Relaxed structures: NiSe2O5

One point defect at a time was put into NiSe2O5: O vacancy (site 1 of 3); O vacancy (site 2 of 3). The perfect cell has 32 atoms. Its lattice was held, and the atoms relaxed.

NiSe2O5 (C2/c), spin-polarized, relaxed in HSE06:
{"group": "C2/c", "cell": {"a": 7.911, "b": 10.52, "c": 5.769, "beta": 117.36}, "sites": [["Ni", "4e", 0, 0.0776, 0.75], ["O", "4e", 0, 0.4223, 0.75], ["O", "8f", 0.1461, 0.0667, 0.1566], ["O", "8f", 0.1885, 0.2085, 0.7327], ["Se", "8f", 0.1556, 0.3575, 0.6307]]}

NiSe2O5 (C2/c), spin-polarized, relaxed in PBEsol:
{"group": "C2/c", "cell": {"a": 7.886, "b": 10.407, "c": 5.577, "beta": 117.17}, "sites": [["Ni", "4e", 0, 0.0791, 0.75], ["O", "4e", 0, 0.4253, 0.75], ["O", "8f", 0.1418, 0.0649, 0.1577], ["O", "8f", 0.1898, 0.2051, 0.7279], ["Se", "8f", 0.1553, 0.3582, 0.618]]}

NiSe2O5 (C2/c), spin-polarized, relaxed in r2SCAN+rVV10:
{"group": "C2/c", "cell": {"a": 7.876, "b": 10.435, "c": 5.636, "beta": 118.84}, "sites": [["Ni", "4e", 0, 0.0769, 0.75], ["O", "4e", 0, 0.4231, 0.75], ["O", "8f", 0.1459, 0.0666, 0.1657], ["O", "8f", 0.1911, 0.2052, 0.7341], ["Se", "8f", 0.149, 0.355, 0.6165]]}

A neutral O vacancy (site 1 of 3) in NiSe2O5 (C2/c), 32-atom cell, spin-polarized, relaxed in HSE06:
{"group": "C2", "cell": {"a": 10.574, "b": 10.52, "c": 7.911, "beta": 104.28}, "sites": [["Ni", "2a", 0, 0.2043, 0], ["Ni", "2b", 0, 0.6994, 0.5], ["Ni", "4c", 0.2469, 0.0461, 0.2518], ["O", "2a", 0, 0.5444, 0], ["O", "4c", 0.0006, 0.3315, 0.1967], ["O", "4c", 0.0296, 0.8361, 0.6909], ["O", "4c", 0.0479, 0.0638, 0.2228], ["O", "4c", 0.0501, 0.5573, 0.6947], ["O", "4c", 0.2009, 0.1943, 0.064], ["O", "4c", 0.2022, 0.6832, 0.5449], ["O", "4c", 0.2207, 0.7057, 0.2309], ["O", "4c", 0.2366, 0.9195, 0.0454], ["O", "4c", 0.2445, 0.4108, 0.557], ["Se", "4c", 0.0557, 0.9913, 0.6734], ["Se", "4c", 0.0563, 0.4791, 0.2157], ["Se", "4c", 0.1844, 0.7718, 0.0126], ["Se", "4c", 0.1989, 0.2605, 0.5565]]}

A neutral O vacancy (site 1 of 3) in NiSe2O5 (C2/c), 32-atom cell, spin-polarized, relaxed in PBEsol:
{"group": "C2", "cell": {"a": 10.309, "b": 10.407, "c": 7.886, "beta": 105.71}, "sites": [["Ni", "2a", 0, 0.2043, 0], ["Ni", "2b", 0, 0.7009, 0.5], ["Ni", "4c", 0.2472, 0.045, 0.2508], ["O", "2a", 0, 0.5475, 0], ["O", "4c", 0.0038, 0.3278, 0.2009], ["O", "4c", 0.0313, 0.8322, 0.6944], ["O", "4c", 0.047, 0.064, 0.2112], ["O", "4c", 0.0489, 0.5588, 0.6897], ["O", "4c", 0.2015, 0.1918, 0.0679], ["O", "4c", 0.203, 0.6824, 0.5519], ["O", "4c", 0.222, 0.7031, 0.2344], ["O", "4c", 0.2357, 0.9229, 0.0426], ["O", "4c", 0.2429, 0.4157, 0.5532], ["Se", "4c", 0.0605, 0.9922, 0.6821], ["Se", "4c", 0.0631, 0.4794, 0.2211], ["Se", "4c", 0.1789, 0.7718, 0.0078], ["Se", "4c", 0.1927, 0.2614, 0.5486]]}

A neutral O vacancy (site 1 of 3) in NiSe2O5 (C2/c), 32-atom cell, spin-polarized, relaxed in r2SCAN:
{"group": "C2", "cell": {"a": 10.359, "b": 10.467, "c": 7.919, "beta": 103.94}, "sites": [["Ni", "2a", 0, 0.2019, 0], ["Ni", "2b", 0, 0.6989, 0.5], ["Ni", "4c", 0.2475, 0.0473, 0.2511], ["O", "2a", 0, 0.5459, 0], ["O", "4c", 0.0004, 0.3289, 0.8034], ["O", "4c", 0.0269, 0.833, 0.692], ["O", "4c", 0.0458, 0.0633, 0.2142], ["O", "4c", 0.0473, 0.5573, 0.6914], ["O", "4c", 0.2034, 0.1944, 0.0671], ["O", "4c", 0.2045, 0.6836, 0.5489], ["O", "4c", 0.2231, 0.7042, 0.2334], ["O", "4c", 0.238, 0.9223, 0.0459], ["O", "4c", 0.2456, 0.414, 0.5571], ["Se", "4c", 0.0587, 0.9896, 0.6775], ["Se", "4c", 0.0602, 0.4771, 0.2155], ["Se", "4c", 0.1812, 0.7737, 0.0142], ["Se", "4c", 0.1948, 0.2629, 0.5543]]}

A neutral O vacancy (site 1 of 3) in NiSe2O5 (C2/c), 32-atom cell, spin-polarized, relaxed in r2SCAN+rVV10:
{"group": "C2", "cell": {"a": 10.17, "b": 10.435, "c": 7.876, "beta": 103.87}, "sites": [["Ni", "2a", 0, 0.2016, 0], ["Ni", "2b", 0, 0.6988, 0.5], ["Ni", "4c", 0.2475, 0.0469, 0.2508], ["O", "2a", 0, 0.5454, 0], ["O", "4c", 0.0001, 0.3282, 0.8015], ["O", "4c", 0.0284, 0.8326, 0.6931], ["O", "4c", 0.0431, 0.0635, 0.213], ["O", "4c", 0.045, 0.5573, 0.6899], ["O", "4c", 0.2057, 0.1945, 0.0693], ["O", "4c", 0.207, 0.6828, 0.5496], ["O", "4c", 0.2222, 0.705, 0.2329], ["O", "4c", 0.2368, 0.9233, 0.0432], ["O", "4c", 0.2448, 0.4143, 0.5555], ["Se", "4c", 0.0621, 0.9894, 0.6767], ["Se", "4c", 0.0636, 0.4763, 0.2159], ["Se", "4c", 0.1774, 0.7746, 0.0125], ["Se", "4c", 0.1916, 0.2632, 0.5548]]}

A neutral O vacancy (site 2 of 3) in NiSe2O5 (C2/c), 32-atom cell, spin-polarized, relaxed in HSE06:
31
Lattice="1.3147 -5.2598 5.1211 1.3147 5.2598 5.1211 -7.9107 0 0.0164" pbc="T T T"
O -7.091 -0.682 0.748
O -4.514 -0.826 1.183
Ni -0.49 0.887 1.273
Se -6.055 -1.456 1.841
O -1.961 -0.693 1.938
Se -4.453 1.448 3.248
Se 0.245 1.381 3.738
O -4.417 3.039 3.674
O -0.488 -2.173 3.893
O 0.323 3.074 3.853
O -3.645 -2.237 3.957
Ni -2.124 -0.972 3.969
O -5.958 0.889 4.089
O -3.384 0.691 4.33
Se -3.614 -3.809 4.506
Se -5.741 -1.356 5.716
Se -1.561 3.734 5.89
O -1.956 -0.796 5.98
O -5.664 -2.962 6.121
O 0.628 -0.761 6.406
Ni -3.272 0.822 6.433
O -1.679 2.187 6.437
O -4.756 2.221 6.533
O -0.765 -3.076 6.702
O -4.732 -0.634 6.848
Se -0.863 -1.467 7.088
Se 0.827 1.536 8.415
O -3.223 0.634 8.493
Ni -4.678 -0.872 8.912
O -0.683 0.853 9.11
O 1.857 0.694 9.442

A neutral O vacancy (site 2 of 3) in NiSe2O5 (C2/c), 32-atom cell, spin-polarized, relaxed in r2SCAN:
31
Lattice="1.2867 -5.2334 5.017 1.2867 5.2334 5.017 -7.9188 0 0.0613" pbc="T T T"
O -7.126 -0.679 0.793
O -4.526 -0.803 1.176
Ni -0.504 0.863 1.283
Se -6.056 -1.46 1.872
O -1.942 -0.683 1.892
Se -4.495 1.46 3.181
Se 0.192 1.347 3.678
O -4.462 3.048 3.651
O -0.486 -2.128 3.847
O 0.279 3.05 3.813
O -3.665 -2.188 3.865
Ni -2.129 -0.943 3.897
O -6.006 0.864 4.067
O -3.403 0.688 4.249
Se -3.616 -3.759 4.46
Se -5.798 -1.376 5.621
Se -1.59 3.709 5.737
O -2.016 -0.788 5.895
O -5.698 -2.982 6.067
O 0.593 -0.747 6.328
Ni -3.308 0.812 6.329
O -1.707 2.155 6.297
O -4.792 2.186 6.431
O -0.82 -3.09 6.574
O -4.762 -0.63 6.732
Se -0.91 -1.478 7.002
Se 0.796 1.562 8.203
O -3.287 0.632 8.372
Ni -4.745 -0.856 8.777
O -0.724 0.849 8.904
O 1.823 0.686 9.222

A neutral O vacancy (site 2 of 3) in NiSe2O5 (C2/c), 32-atom cell, spin-polarized, relaxed in r2SCAN+rVV10:
31
Lattice="1.2682 -5.2176 4.9243 1.2682 5.2176 4.9243 -7.8755 0 0.0785" pbc="T T T"
O -7.1 -0.679 0.821
O -4.508 -0.795 1.177
Ni -0.517 0.854 1.269
O -1.926 -0.676 1.824
Se -6.022 -1.457 1.892
Se -4.488 1.466 3.105
O -4.436 3.047 3.603
Se 0.168 1.327 3.652
O -3.663 -2.169 3.798
O -0.47 -2.111 3.762
Ni -2.118 -0.936 3.815
O 0.249 3.036 3.776
O -5.979 0.865 4.029
O -3.384 0.689 4.153
Se -3.59 -3.735 4.413
Se -5.788 -1.391 5.514
Se -1.604 3.698 5.588
O -2.021 -0.78 5.804
O -5.668 -2.991 5.991
O 0.579 -0.757 6.237
Ni -3.302 0.814 6.22
O -1.704 2.148 6.165
O -4.789 2.175 6.348
O -0.853 -3.089 6.459
O -4.744 -0.631 6.603
Se -0.925 -1.481 6.911
Se 0.781 1.568 8.009
O -3.29 0.627 8.254
Ni -4.74 -0.854 8.638
O -0.735 0.858 8.719
O 1.799 0.684 9.03
